Relaxed structures from a DFT study of H at the Σ11 (113)[1-10] symmetric tilt grain boundary in fcc Al

They can include metastable forms and reference structures, such as a clean host or a free molecule. Learned potentials proposed many of the starting structures, and made any amorphous part.

A periodic cell (154 Al and 1 H atoms), relaxed in r2SCAN with the first 21 atoms held:
155
Lattice="9.8863 4.6841 0 0 9.3683 0 0 0 26.8784" pbc="T T T"
Al 2.118 2.366 0
Al 4.943 2.366 0
Al 0.706 7.05 0
Al 3.531 7.05 0
Al 6.355 7.05 0
Al 9.18 7.05 0
Al 7.768 11.734 0
Al 2.118 4.904 1.335
Al 4.943 4.904 1.335
Al 7.768 4.904 1.335
Al 0.706 9.588 1.335
Al 3.531 9.588 1.335
Al 6.355 9.588 1.335
Al 9.18 9.588 1.335
Al 2.118 4.904 25.543
Al 4.943 4.904 25.543
Al 7.768 4.904 25.543
Al 0.706 9.588 25.543
Al 3.531 9.588 25.543
Al 6.355 9.588 25.543
Al 9.18 9.588 25.543
Al 0.706 2.77 2.463
Al 3.532 2.769 2.462
Al 2.12 7.454 2.462
Al 4.943 7.454 2.464
Al 7.768 7.455 2.463
Al 6.357 12.139 2.463
Al 9.181 12.138 2.463
Al 0.706 5.33 3.713
Al 3.531 5.33 3.713
Al 6.355 5.33 3.713
Al 9.18 5.33 3.712
Al 2.118 10.014 3.713
Al 4.943 10.015 3.714
Al 7.768 10.014 3.713
Al 2.118 3.195 4.889
Al 4.945 3.196 4.889
Al 0.708 7.878 4.892
Al 3.532 7.878 4.894
Al 6.356 7.879 4.893
Al 9.178 7.88 4.893
Al 7.771 12.563 4.891
Al 0.705 1.064 6.119
Al 2.12 5.749 6.12
Al 4.945 5.748 6.119
Al 7.769 5.749 6.121
Al 3.533 10.432 6.119
Al 6.359 10.433 6.118
Al 9.183 10.434 6.121
Al 0.7 3.615 7.3
Al 3.53 3.611 7.293
Al 6.358 3.616 7.298
Al 2.117 8.298 7.307
Al 4.942 8.297 7.305
Al 7.766 8.301 7.308
Al 9.18 12.985 7.308
Al 2.113 1.48 8.522
Al 0.707 6.172 8.538
Al 3.53 6.167 8.531
Al 6.353 6.171 8.538
Al 9.176 6.171 8.535
Al 4.948 10.848 8.521
Al 7.77 10.854 8.535
Al 2.108 4.027 9.684
Al 4.952 4.027 9.685
Al 7.77 4.04 9.717
Al 0.707 8.723 9.72
Al 3.531 8.717 9.709
Al 6.354 8.72 9.717
Al 9.176 8.725 9.719
Al 3.531 1.887 10.923
Al 0.7 1.921 10.962
Al 2.132 6.598 10.973
Al 4.933 6.599 10.966
Al 7.764 6.601 10.969
Al 6.36 11.289 10.962
Al 9.185 11.285 10.972
Al 3.526 4.371 12.014
Al 0.711 4.468 12.101
Al 6.347 4.464 12.098
Al 9.172 4.469 12.104
Al 2.104 9.179 12.094
Al 4.953 9.178 12.092
Al 7.767 9.152 12.105
Al 2.126 2.328 13.437
H 3.6 5.375 13.434
Al 0.726 7.008 13.437
Al 6.361 7.01 13.434
Al 9.187 7.006 13.435
Al 3.54 7.183 13.436
Al 4.96 11.697 13.438
Al 7.784 11.689 13.435
Al 0.733 4.47 14.777
Al 6.368 4.468 14.775
Al 9.196 4.471 14.77
Al 2.127 9.183 14.781
Al 4.974 9.182 14.78
Al 7.793 9.155 14.77
Al 3.549 4.376 14.859
Al 0.715 1.927 15.911
Al 3.545 1.893 15.949
Al 2.144 6.605 15.901
Al 4.947 6.606 15.905
Al 7.777 6.607 15.902
Al 6.375 11.295 15.911
Al 9.201 11.292 15.901
Al 2.126 4.031 17.193
Al 4.967 4.033 17.192
Al 7.786 4.043 17.159
Al 0.724 8.726 17.157
Al 3.547 8.722 17.169
Al 6.37 8.726 17.158
Al 9.194 8.727 17.16
Al 0.72 6.177 18.337
Al 3.543 6.172 18.346
Al 6.368 6.177 18.337
Al 9.19 6.175 18.339
Al 7.783 10.86 18.34
Al 2.127 1.486 18.353
Al 4.96 10.853 18.353
Al 0.711 3.617 19.575
Al 3.54 3.613 19.581
Al 6.369 3.617 19.574
Al 2.128 8.3 19.569
Al 4.953 8.3 19.569
Al 7.777 8.303 19.568
Al 9.189 12.987 19.567
Al 0.713 1.063 20.757
Al 2.127 5.748 20.757
Al 4.953 5.747 20.756
Al 7.776 5.75 20.755
Al 3.54 10.431 20.757
Al 6.368 10.431 20.758
Al 9.19 10.435 20.755
Al 2.122 3.192 21.986
Al 4.95 3.192 21.986
Al 0.713 7.876 21.985
Al 3.537 7.876 21.983
Al 6.361 7.876 21.983
Al 9.184 7.877 21.983
Al 7.777 12.561 21.985
Al 0.709 5.329 23.162
Al 3.534 5.329 23.16
Al 6.36 5.329 23.161
Al 9.183 5.328 23.162
Al 2.121 10.012 23.161
Al 4.947 10.011 23.161
Al 7.772 10.012 23.161
Al 0.709 2.768 24.415
Al 3.534 2.768 24.414
Al 2.122 7.45 24.415
Al 4.945 7.451 24.415
Al 7.771 7.452 24.414
Al 6.359 12.135 24.416
Al 9.184 12.135 24.414

A periodic cell (154 Al and 1 H atoms), relaxed in r2SCAN with the first 21 atoms held:
155
Lattice="9.8863 4.6841 0 0 9.3683 0 0 0 26.8784" pbc="T T T"
Al 2.118 2.366 0
Al 4.943 2.366 0
Al 0.706 7.05 0
Al 3.531 7.05 0
Al 6.355 7.05 0
Al 9.18 7.05 0
Al 7.768 11.734 0
Al 2.118 4.904 1.335
Al 4.943 4.904 1.335
Al 7.768 4.904 1.335
Al 0.706 9.588 1.335
Al 3.531 9.588 1.335
Al 6.355 9.588 1.335
Al 9.18 9.588 1.335
Al 2.118 4.904 25.543
Al 4.943 4.904 25.543
Al 7.768 4.904 25.543
Al 0.706 9.588 25.543
Al 3.531 9.588 25.543
Al 6.355 9.588 25.543
Al 9.18 9.588 25.543
Al 0.707 2.77 2.464
Al 3.53 2.769 2.464
Al 2.119 7.454 2.464
Al 4.943 7.454 2.466
Al 7.768 7.452 2.465
Al 6.355 12.139 2.466
Al 9.18 12.139 2.465
Al 0.706 5.331 3.714
Al 3.529 5.33 3.715
Al 6.355 5.329 3.715
Al 9.179 5.328 3.716
Al 2.117 10.013 3.714
Al 4.942 10.014 3.714
Al 7.768 10.016 3.715
Al 2.118 3.194 4.892
Al 4.942 3.194 4.897
Al 0.706 7.881 4.896
Al 3.532 7.879 4.896
Al 6.355 7.878 4.895
Al 9.181 7.879 4.894
Al 7.768 12.563 4.896
Al 0.708 1.065 6.122
Al 2.118 5.749 6.123
Al 4.944 5.747 6.126
Al 7.768 5.745 6.122
Al 3.532 10.429 6.12
Al 6.355 10.433 6.125
Al 9.182 10.434 6.124
Al 0.704 3.617 7.303
Al 3.528 3.614 7.308
Al 6.353 3.613 7.31
Al 2.114 8.297 7.311
Al 4.942 8.299 7.308
Al 7.766 8.298 7.307
Al 9.181 12.983 7.312
Al 2.119 1.485 8.529
Al 0.705 6.168 8.535
Al 3.53 6.165 8.536
Al 6.355 6.164 8.54
Al 9.179 6.168 8.531
Al 4.941 10.849 8.541
Al 7.766 10.851 8.535
Al 2.118 4.033 9.71
Al 4.937 4.026 9.722
Al 7.762 4.028 9.716
Al 0.706 8.718 9.73
Al 3.533 8.711 9.716
Al 6.357 8.709 9.722
Al 9.175 8.717 9.709
Al 0.703 1.911 10.935
Al 3.514 1.902 10.981
Al 2.122 6.585 10.965
Al 4.952 6.588 10.967
Al 7.785 6.588 10.985
Al 6.346 11.271 10.969
Al 9.176 11.268 10.964
Al 9.159 4.434 12.102
Al 0.699 4.457 12.089
Al 3.53 4.462 12.101
Al 6.35 4.45 12.1
Al 2.131 9.122 12.102
Al 4.94 9.136 12.101
Al 7.758 9.148 12.1
H 0.728 1.336 12.851
Al 0.72 6.991 13.434
Al 3.545 6.99 13.434
Al 6.358 6.994 13.438
Al 4.97 11.679 13.439
Al 7.781 11.675 13.435
Al 2.172 2.346 13.464
Al 9.16 7.033 13.455
Al 0.729 4.445 14.766
Al 9.198 4.448 14.78
Al 3.565 4.466 14.776
Al 6.381 4.458 14.77
Al 2.15 9.134 14.78
Al 4.967 9.143 14.772
Al 7.782 9.15 14.775
Al 0.726 1.908 15.919
Al 3.554 1.912 15.91
Al 2.135 6.592 15.902
Al 4.96 6.598 15.906
Al 7.784 6.596 15.905
Al 6.375 11.282 15.907
Al 9.199 11.276 15.902
Al 2.138 4.034 17.157
Al 4.963 4.035 17.159
Al 7.786 4.035 17.157
Al 0.723 8.717 17.16
Al 3.551 8.718 17.158
Al 6.375 8.721 17.16
Al 9.198 8.719 17.159
Al 2.137 1.486 18.338
Al 0.722 6.17 18.334
Al 3.545 6.172 18.337
Al 6.371 6.171 18.338
Al 9.195 6.17 18.338
Al 4.96 10.856 18.339
Al 7.784 10.856 18.338
Al 0.718 3.615 19.567
Al 3.542 3.615 19.565
Al 6.368 3.614 19.567
Al 2.131 8.299 19.564
Al 4.955 8.298 19.564
Al 7.781 8.3 19.566
Al 9.192 12.982 19.564
Al 0.716 1.063 20.753
Al 2.129 5.746 20.753
Al 4.954 5.746 20.753
Al 7.78 5.747 20.754
Al 3.542 10.431 20.754
Al 6.367 10.43 20.754
Al 9.191 10.43 20.752
Al 2.126 3.191 21.98
Al 4.95 3.19 21.98
Al 0.712 7.875 21.981
Al 3.536 7.874 21.981
Al 6.363 7.876 21.98
Al 9.187 7.875 21.983
Al 7.775 12.56 21.981
Al 0.709 5.327 23.159
Al 3.534 5.326 23.159
Al 6.36 5.327 23.16
Al 9.184 5.327 23.159
Al 2.121 10.012 23.16
Al 4.947 10.012 23.159
Al 7.772 10.012 23.159
Al 0.708 2.767 24.413
Al 3.534 2.766 24.413
Al 2.12 7.451 24.413
Al 4.947 7.451 24.413
Al 7.772 7.451 24.414
Al 6.357 12.136 24.412
Al 9.183 12.136 24.414

A periodic cell (154 Al and 1 H atoms), relaxed in r2SCAN with the first 21 atoms held:
155
Lattice="9.8863 4.6841 0 0 9.3683 0 0 0 26.8784" pbc="T T T"
Al 2.118 2.366 0
Al 4.943 2.366 0
Al 0.706 7.05 0
Al 3.531 7.05 0
Al 6.355 7.05 0
Al 9.18 7.05 0
Al 7.768 11.734 0
Al 2.118 4.904 1.335
Al 4.943 4.904 1.335
Al 7.768 4.904 1.335
Al 0.706 9.588 1.335
Al 3.531 9.588 1.335
Al 6.355 9.588 1.335
Al 9.18 9.588 1.335
Al 2.118 4.904 25.543
Al 4.943 4.904 25.543
Al 7.768 4.904 25.543
Al 0.706 9.588 25.543
Al 3.531 9.588 25.543
Al 6.355 9.588 25.543
Al 9.18 9.588 25.543
Al 0.71 2.771 2.466
Al 3.529 2.772 2.467
Al 2.121 7.456 2.467
Al 4.943 7.455 2.464
Al 7.771 7.454 2.464
Al 6.353 12.139 2.464
Al 9.181 12.139 2.465
Al 0.706 5.33 3.716
Al 3.529 5.33 3.716
Al 6.358 5.33 3.708
Al 9.182 5.331 3.713
Al 2.118 10.015 3.718
Al 4.941 10.015 3.712
Al 7.764 10.015 3.708
Al 2.119 3.2 4.905
Al 4.941 3.195 4.898
Al 0.706 7.879 4.897
Al 3.532 7.88 4.898
Al 6.361 7.884 4.89
Al 9.185 7.879 4.898
Al 7.764 12.568 4.889
Al 0.711 1.063 6.127
Al 2.119 5.749 6.133
Al 4.963 5.75 6.101
Al 7.776 5.754 6.119
Al 3.529 10.43 6.127
Al 6.351 10.438 6.117
Al 9.162 10.432 6.101
Al 0.711 3.615 7.321
Al 3.526 3.614 7.322
Al 6.347 3.618 7.31
Al 2.117 8.28 7.314
Al 4.961 8.313 7.301
Al 7.776 8.302 7.31
Al 9.161 12.995 7.299
Al 2.118 1.436 8.539
Al 0.613 6.188 8.477
Al 3.624 6.189 8.48
Al 6.387 6.168 8.534
Al 9.191 6.161 8.545
Al 4.933 10.846 8.546
Al 7.737 10.851 8.534
H 2.118 5.743 9.448
Al 2.121 3.913 9.746
Al 4.936 4.033 9.719
Al 7.767 4.026 9.723
Al 0.708 8.691 9.733
Al 3.532 8.693 9.734
Al 6.359 8.711 9.725
Al 9.189 8.714 9.721
Al 0.699 1.878 10.989
Al 3.544 1.877 10.989
Al 4.939 6.582 10.972
Al 7.771 6.585 10.975
Al 6.359 11.27 10.975
Al 9.19 11.268 10.969
Al 2.121 6.639 11.09
Al 9.169 4.444 12.112
Al 0.711 4.454 12.105
Al 3.525 4.454 12.104
Al 6.346 4.451 12.104
Al 4.953 9.128 12.113
Al 7.775 9.136 12.105
Al 2.117 9.16 12.142
Al 2.131 2.315 13.448
Al 6.374 6.989 13.441
Al 9.196 6.993 13.445
Al 4.956 11.676 13.444
Al 7.778 11.672 13.441
Al 0.712 7.005 13.475
Al 3.553 7.004 13.474
Al 0.728 4.461 14.776
Al 3.554 4.461 14.776
Al 6.377 4.456 14.773
Al 9.201 4.462 14.779
Al 2.142 9.15 14.8
Al 4.968 9.145 14.778
Al 7.792 9.14 14.773
Al 0.721 1.916 15.911
Al 3.55 1.915 15.911
Al 2.135 6.597 15.92
Al 4.964 6.595 15.915
Al 7.783 6.596 15.909
Al 6.374 11.28 15.909
Al 9.194 11.279 15.915
Al 2.136 4.037 17.162
Al 4.962 4.038 17.161
Al 7.785 4.037 17.163
Al 0.722 8.721 17.168
Al 3.551 8.721 17.168
Al 6.375 8.721 17.161
Al 9.198 8.72 17.162
Al 2.132 1.488 18.343
Al 0.719 6.171 18.345
Al 3.547 6.172 18.345
Al 6.37 6.173 18.343
Al 9.193 6.172 18.342
Al 4.958 10.856 18.342
Al 7.78 10.856 18.343
Al 0.717 3.617 19.567
Al 3.542 3.616 19.567
Al 6.367 3.618 19.569
Al 2.13 8.299 19.57
Al 4.955 8.3 19.569
Al 7.779 8.301 19.569
Al 9.19 12.984 19.57
Al 0.716 1.063 20.755
Al 2.129 5.748 20.757
Al 4.953 5.748 20.757
Al 7.777 5.747 20.755
Al 3.542 10.431 20.755
Al 6.366 10.432 20.755
Al 9.19 10.432 20.756
Al 2.125 3.192 21.981
Al 4.95 3.192 21.983
Al 0.712 7.875 21.983
Al 3.538 7.876 21.984
Al 6.362 7.876 21.983
Al 9.187 7.876 21.982
Al 7.773 12.56 21.983
Al 0.709 5.328 23.161
Al 3.534 5.327 23.162
Al 6.359 5.327 23.161
Al 9.183 5.327 23.16
Al 2.122 10.012 23.16
Al 4.947 10.012 23.161
Al 7.771 10.012 23.16
Al 0.709 2.766 24.413
Al 3.534 2.767 24.414
Al 2.121 7.451 24.414
Al 4.947 7.45 24.414
Al 7.771 7.451 24.414
Al 6.359 12.135 24.414
Al 9.183 12.135 24.413

A periodic cell (154 Al and 1 H atoms), relaxed in r2SCAN with the first 21 atoms held:
155
Lattice="9.8863 4.6841 0 0 9.3683 0 0 0 26.8784" pbc="T T T"
Al 2.118 2.366 0
Al 4.943 2.366 0
Al 0.706 7.05 0
Al 3.531 7.05 0
Al 6.355 7.05 0
Al 9.18 7.05 0
Al 7.768 11.734 0
Al 2.118 4.904 1.335
Al 4.943 4.904 1.335
Al 7.768 4.904 1.335
Al 0.706 9.588 1.335
Al 3.531 9.588 1.335
Al 6.355 9.588 1.335
Al 9.18 9.588 1.335
Al 2.118 4.904 25.543
Al 4.943 4.904 25.543
Al 7.768 4.904 25.543
Al 0.706 9.588 25.543
Al 3.531 9.588 25.543
Al 6.355 9.588 25.543
Al 9.18 9.588 25.543
Al 0.707 2.772 2.465
Al 3.531 2.771 2.464
Al 2.12 7.454 2.466
Al 4.945 7.455 2.465
Al 7.769 7.456 2.466
Al 6.356 12.14 2.467
Al 9.18 12.138 2.465
Al 0.706 5.329 3.717
Al 3.53 5.33 3.715
Al 6.355 5.334 3.716
Al 9.176 5.332 3.709
Al 2.119 10.015 3.708
Al 4.947 10.017 3.709
Al 7.767 10.016 3.716
Al 2.119 3.196 4.897
Al 4.944 3.2 4.899
Al 0.706 7.88 4.891
Al 3.535 7.88 4.891
Al 6.359 7.883 4.899
Al 9.181 7.883 4.899
Al 7.768 12.568 4.899
Al 0.698 1.064 6.099
Al 2.121 5.75 6.124
Al 4.943 5.754 6.125
Al 7.765 5.756 6.128
Al 3.543 10.433 6.099
Al 6.36 10.44 6.128
Al 9.182 10.438 6.125
Al 0.71 3.621 7.318
Al 3.524 3.622 7.319
Al 6.348 3.621 7.318
Al 2.118 8.294 7.291
Al 4.947 8.315 7.31
Al 7.773 8.306 7.319
Al 9.174 12.998 7.311
Al 2.115 1.445 8.44
Al 0.695 6.21 8.528
Al 3.54 6.209 8.528
Al 6.352 6.175 8.542
Al 9.184 6.179 8.545
Al 4.936 10.863 8.548
Al 7.768 10.86 8.542
Al 4.934 4.037 9.727
Al 7.763 4.041 9.726
Al 2.117 4.159 9.696
Al 0.705 8.748 9.728
Al 3.531 8.75 9.728
Al 6.359 8.725 9.728
Al 9.189 8.72 9.73
H 2.127 2.349 10.071
Al 0.61 1.89 11.047
Al 2.12 6.639 10.978
Al 4.932 6.597 10.971
Al 7.734 6.588 10.983
Al 6.392 11.272 10.984
Al 9.192 11.281 10.971
Al 3.633 1.889 11.053
Al 9.148 4.438 12.126
Al 0.709 4.463 12.102
Al 3.52 4.463 12.101
Al 6.336 4.452 12.113
Al 4.97 9.12 12.128
Al 7.782 9.135 12.115
Al 2.117 9.164 12.114
Al 2.131 2.313 13.437
Al 0.723 6.999 13.442
Al 3.539 6.996 13.443
Al 6.36 6.986 13.45
Al 9.174 6.992 13.471
Al 4.976 11.676 13.472
Al 7.787 11.67 13.451
Al 0.728 4.455 14.771
Al 3.555 4.454 14.772
Al 6.382 4.456 14.781
Al 9.206 4.452 14.788
Al 2.141 9.144 14.777
Al 4.964 9.137 14.79
Al 7.787 9.14 14.783
Al 0.724 1.909 15.912
Al 3.546 1.909 15.912
Al 2.136 6.593 15.905
Al 4.957 6.589 15.911
Al 7.781 6.591 15.917
Al 6.375 11.276 15.919
Al 9.199 11.274 15.911
Al 2.136 4.032 17.157
Al 4.961 4.032 17.162
Al 7.786 4.03 17.166
Al 0.726 8.715 17.164
Al 3.547 8.715 17.164
Al 6.373 8.714 17.167
Al 9.198 8.716 17.162
Al 2.132 1.484 18.343
Al 0.721 6.166 18.34
Al 3.544 6.166 18.34
Al 6.368 6.168 18.344
Al 9.196 6.168 18.342
Al 4.956 10.853 18.343
Al 7.783 10.851 18.345
Al 0.717 3.613 19.568
Al 3.541 3.613 19.566
Al 6.365 3.612 19.57
Al 2.129 8.296 19.569
Al 4.953 8.296 19.569
Al 7.78 8.296 19.57
Al 9.191 12.98 19.569
Al 0.716 1.06 20.755
Al 2.128 5.744 20.755
Al 4.952 5.744 20.756
Al 7.778 5.744 20.756
Al 3.541 10.429 20.755
Al 6.365 10.429 20.756
Al 9.191 10.429 20.756
Al 2.125 3.189 21.982
Al 4.949 3.19 21.982
Al 0.713 7.874 21.983
Al 3.537 7.874 21.983
Al 6.363 7.873 21.983
Al 9.187 7.874 21.982
Al 7.774 12.557 21.983
Al 0.71 5.326 23.16
Al 3.534 5.326 23.16
Al 6.359 5.326 23.161
Al 9.183 5.326 23.161
Al 2.122 10.01 23.16
Al 4.947 10.01 23.161
Al 7.771 10.01 23.16
Al 0.709 2.766 24.414
Al 3.533 2.766 24.414
Al 2.121 7.451 24.414
Al 4.947 7.45 24.414
Al 7.771 7.45 24.414
Al 6.359 12.134 24.415
Al 9.183 12.135 24.414

A periodic cell (153 Al and 1 H atoms), relaxed in r2SCAN with the first 21 atoms held:
154
Lattice="9.8863 4.6841 0 0 9.3683 0 0 0 26.8784" pbc="T T T"
Al 2.118 2.366 0
Al 4.943 2.366 0
Al 0.706 7.05 0
Al 3.531 7.05 0
Al 6.355 7.05 0
Al 9.18 7.05 0
Al 7.768 11.734 0
Al 2.118 4.904 1.335
Al 4.943 4.904 1.335
Al 7.768 4.904 1.335
Al 0.706 9.588 1.335
Al 3.531 9.588 1.335
Al 6.355 9.588 1.335
Al 9.18 9.588 1.335
Al 2.118 4.904 25.543
Al 4.943 4.904 25.543
Al 7.768 4.904 25.543
Al 0.706 9.588 25.543
Al 3.531 9.588 25.543
Al 6.355 9.588 25.543
Al 9.18 9.588 25.543
Al 0.707 2.769 2.469
Al 3.532 2.769 2.47
Al 2.119 7.456 2.471
Al 4.944 7.455 2.469
Al 7.77 7.454 2.468
Al 6.357 12.14 2.47
Al 9.18 12.141 2.472
Al 0.706 5.333 3.721
Al 3.53 5.329 3.719
Al 6.355 5.332 3.72
Al 9.179 5.332 3.718
Al 2.118 10.017 3.718
Al 4.942 10.017 3.72
Al 7.768 10.017 3.721
Al 2.12 3.199 4.901
Al 4.944 3.201 4.905
Al 0.706 7.885 4.901
Al 3.531 7.883 4.903
Al 6.356 7.882 4.901
Al 9.182 7.883 4.907
Al 7.767 12.568 4.905
Al 0.71 1.071 6.135
Al 2.121 5.757 6.129
Al 4.944 5.755 6.128
Al 7.77 5.75 6.129
Al 3.532 10.44 6.131
Al 6.356 10.44 6.135
Al 9.182 10.437 6.13
Al 0.715 3.623 7.335
Al 3.534 3.624 7.324
Al 6.346 3.623 7.333
Al 2.119 8.308 7.318
Al 4.942 8.307 7.319
Al 7.768 8.302 7.32
Al 9.177 12.988 7.319
Al 0.708 6.175 8.538
Al 3.534 6.179 8.549
Al 6.353 6.175 8.54
Al 9.183 6.171 8.546
Al 7.764 10.853 8.544
Al 2.116 1.496 8.562
Al 4.945 10.864 8.562
Al 7.768 4.038 9.724
Al 0.71 8.716 9.735
Al 3.53 8.748 9.728
Al 6.351 8.716 9.734
Al 9.18 8.719 9.726
Al 2.146 4.054 9.775
Al 4.92 4.054 9.775
Al 0.711 1.916 10.981
Al 3.535 1.985 11.017
Al 2.131 6.587 10.97
Al 4.931 6.585 10.968
Al 7.772 6.597 10.968
Al 6.351 11.285 10.983
Al 9.176 11.283 10.969
Al 0.74 4.47 12.099
Al 6.313 4.464 12.095
Al 9.157 4.464 12.105
Al 4.941 9.146 12.095
Al 7.783 9.144 12.107
Al 2.117 9.152 12.096
H 3.538 5.262 13.134
Al 2.124 2.3 13.439
Al 0.72 7.002 13.429
Al 3.54 7.007 13.416
Al 6.366 7.001 13.426
Al 9.183 6.992 13.433
Al 4.961 11.663 13.438
Al 7.788 11.675 13.431
Al 3.554 4.431 14.644
Al 0.736 4.446 14.753
Al 6.37 4.445 14.751
Al 9.197 4.457 14.767
Al 4.967 9.15 14.763
Al 7.797 9.139 14.767
Al 2.143 9.153 14.761
Al 0.719 1.908 15.894
Al 3.545 1.913 15.91
Al 2.147 6.583 15.884
Al 4.946 6.582 15.883
Al 7.775 6.59 15.891
Al 6.377 11.274 15.896
Al 9.208 11.274 15.891
Al 2.145 4.028 17.13
Al 4.952 4.029 17.129
Al 7.788 4.029 17.146
Al 0.729 8.716 17.142
Al 3.55 8.717 17.145
Al 6.371 8.714 17.146
Al 9.199 8.714 17.147
Al 2.131 1.481 18.33
Al 0.722 6.164 18.322
Al 3.545 6.164 18.327
Al 6.367 6.165 18.324
Al 9.192 6.167 18.327
Al 4.96 10.847 18.332
Al 7.782 10.849 18.329
Al 0.72 3.613 19.55
Al 6.364 3.611 19.549
Al 3.542 3.611 19.554
Al 2.131 8.292 19.554
Al 4.956 8.293 19.554
Al 7.78 8.296 19.557
Al 9.191 12.979 19.556
Al 0.714 1.059 20.744
Al 2.128 5.743 20.744
Al 4.953 5.743 20.744
Al 7.775 5.744 20.743
Al 3.542 10.427 20.743
Al 6.367 10.424 20.744
Al 9.189 10.428 20.745
Al 2.123 3.19 21.973
Al 4.952 3.19 21.973
Al 0.715 7.871 21.974
Al 3.538 7.871 21.971
Al 6.361 7.873 21.973
Al 9.186 7.872 21.973
Al 7.776 12.556 21.974
Al 0.707 5.325 23.155
Al 3.534 5.325 23.154
Al 6.358 5.325 23.154
Al 9.183 5.326 23.155
Al 2.121 10.009 23.155
Al 4.947 10.009 23.155
Al 7.77 10.009 23.155
Al 0.709 2.767 24.41
Al 3.534 2.767 24.409
Al 2.123 7.448 24.409
Al 4.946 7.45 24.407
Al 7.77 7.45 24.408
Al 6.359 12.136 24.41
Al 9.185 12.134 24.409

A periodic cell (154 Al and 1 H atoms), relaxed in r2SCAN with the first 21 atoms held:
155
Lattice="9.8863 4.6841 0 0 9.3683 0 0 0 26.8784" pbc="T T T"
Al 2.118 2.366 0
Al 4.943 2.366 0
Al 0.706 7.05 0
Al 3.531 7.05 0
Al 6.355 7.05 0
Al 9.18 7.05 0
Al 7.768 11.734 0
Al 2.118 4.904 1.335
Al 4.943 4.904 1.335
Al 7.768 4.904 1.335
Al 0.706 9.588 1.335
Al 3.531 9.588 1.335
Al 6.355 9.588 1.335
Al 9.18 9.588 1.335
Al 2.118 4.904 25.543
Al 4.943 4.904 25.543
Al 7.768 4.904 25.543
Al 0.706 9.588 25.543
Al 3.531 9.588 25.543
Al 6.355 9.588 25.543
Al 9.18 9.588 25.543
Al 0.708 2.77 2.465
Al 3.532 2.771 2.466
Al 2.12 7.454 2.465
Al 4.944 7.454 2.465
Al 7.769 7.454 2.465
Al 6.355 12.138 2.466
Al 9.181 12.138 2.465
Al 0.707 5.329 3.715
Al 3.53 5.33 3.715
Al 6.355 5.33 3.714
Al 9.181 5.33 3.715
Al 2.119 10.013 3.715
Al 4.942 10.013 3.716
Al 7.767 10.012 3.715
Al 2.12 3.195 4.896
Al 4.943 3.194 4.897
Al 0.708 7.878 4.895
Al 3.531 7.878 4.896
Al 6.357 7.878 4.894
Al 9.182 7.878 4.896
Al 7.769 12.563 4.895
Al 0.709 1.064 6.124
Al 2.121 5.748 6.125
Al 4.944 5.749 6.122
Al 7.771 5.746 6.123
Al 3.531 10.432 6.123
Al 6.355 10.431 6.122
Al 9.182 10.431 6.124
Al 0.706 3.614 7.313
Al 3.528 3.613 7.312
Al 6.356 3.612 7.307
Al 2.118 8.297 7.31
Al 4.941 8.298 7.307
Al 7.766 8.299 7.307
Al 9.182 12.982 7.307
Al 2.118 1.483 8.541
Al 0.706 6.165 8.537
Al 3.53 6.164 8.539
Al 6.358 6.17 8.535
Al 9.181 6.166 8.537
Al 4.941 10.849 8.536
Al 7.766 10.853 8.533
Al 2.117 4.029 9.73
Al 4.951 4.034 9.708
Al 7.771 4.036 9.717
Al 0.706 8.713 9.717
Al 3.529 8.711 9.718
Al 6.353 8.72 9.716
Al 9.172 8.717 9.708
Al 0.714 1.907 10.973
Al 3.526 1.905 10.972
Al 2.119 6.567 10.97
Al 4.956 6.598 10.961
Al 7.78 6.599 10.969
Al 6.346 11.283 10.968
Al 9.169 11.282 10.96
Al 0.661 4.463 12.082
Al 3.578 4.461 12.081
Al 6.375 4.468 12.1
Al 9.185 4.459 12.102
Al 2.115 9.092 12.094
Al 4.934 9.143 12.103
Al 7.745 9.152 12.1
Al 2.13 2.165 13.433
Al 0.705 6.982 13.433
Al 3.556 6.982 13.434
Al 6.375 7.003 13.436
Al 9.202 7.008 13.435
Al 4.944 11.692 13.432
Al 7.772 11.688 13.434
H 2.137 4.091 13.453
Al 0.676 4.467 14.789
Al 3.597 4.465 14.79
Al 6.396 4.471 14.774
Al 9.206 4.462 14.769
Al 2.138 9.097 14.778
Al 4.954 9.147 14.77
Al 7.765 9.155 14.774
Al 0.725 1.911 15.899
Al 3.537 1.913 15.899
Al 2.132 6.574 15.902
Al 4.969 6.604 15.911
Al 7.791 6.606 15.904
Al 6.36 11.29 15.905
Al 9.181 11.289 15.91
Al 2.134 4.034 17.146
Al 4.966 4.038 17.168
Al 7.785 4.041 17.16
Al 0.721 8.715 17.157
Al 3.545 8.716 17.159
Al 6.366 8.725 17.16
Al 9.186 8.722 17.167
Al 2.128 1.489 18.332
Al 0.719 6.171 18.336
Al 3.542 6.17 18.335
Al 6.369 6.176 18.34
Al 9.193 6.171 18.337
Al 4.953 10.855 18.339
Al 7.777 10.86 18.341
Al 0.717 3.616 19.562
Al 3.538 3.616 19.563
Al 6.364 3.617 19.568
Al 2.127 8.3 19.564
Al 4.95 8.3 19.567
Al 7.775 8.3 19.567
Al 9.189 12.985 19.568
Al 0.716 1.063 20.752
Al 2.127 5.747 20.75
Al 4.953 5.747 20.752
Al 7.778 5.747 20.753
Al 3.537 10.433 20.751
Al 6.363 10.431 20.752
Al 9.189 10.431 20.752
Al 2.123 3.193 21.981
Al 4.947 3.193 21.98
Al 0.711 7.875 21.981
Al 3.536 7.875 21.98
Al 6.361 7.876 21.98
Al 9.188 7.875 21.979
Al 7.773 12.559 21.982
Al 0.709 5.328 23.16
Al 3.533 5.327 23.158
Al 6.358 5.327 23.159
Al 9.183 5.328 23.158
Al 2.121 10.012 23.159
Al 4.944 10.011 23.158
Al 7.771 10.011 23.159
Al 0.709 2.766 24.413
Al 3.532 2.767 24.413
Al 2.12 7.451 24.414
Al 4.946 7.451 24.413
Al 7.772 7.45 24.413
Al 6.357 12.136 24.411
Al 9.182 12.136 24.411
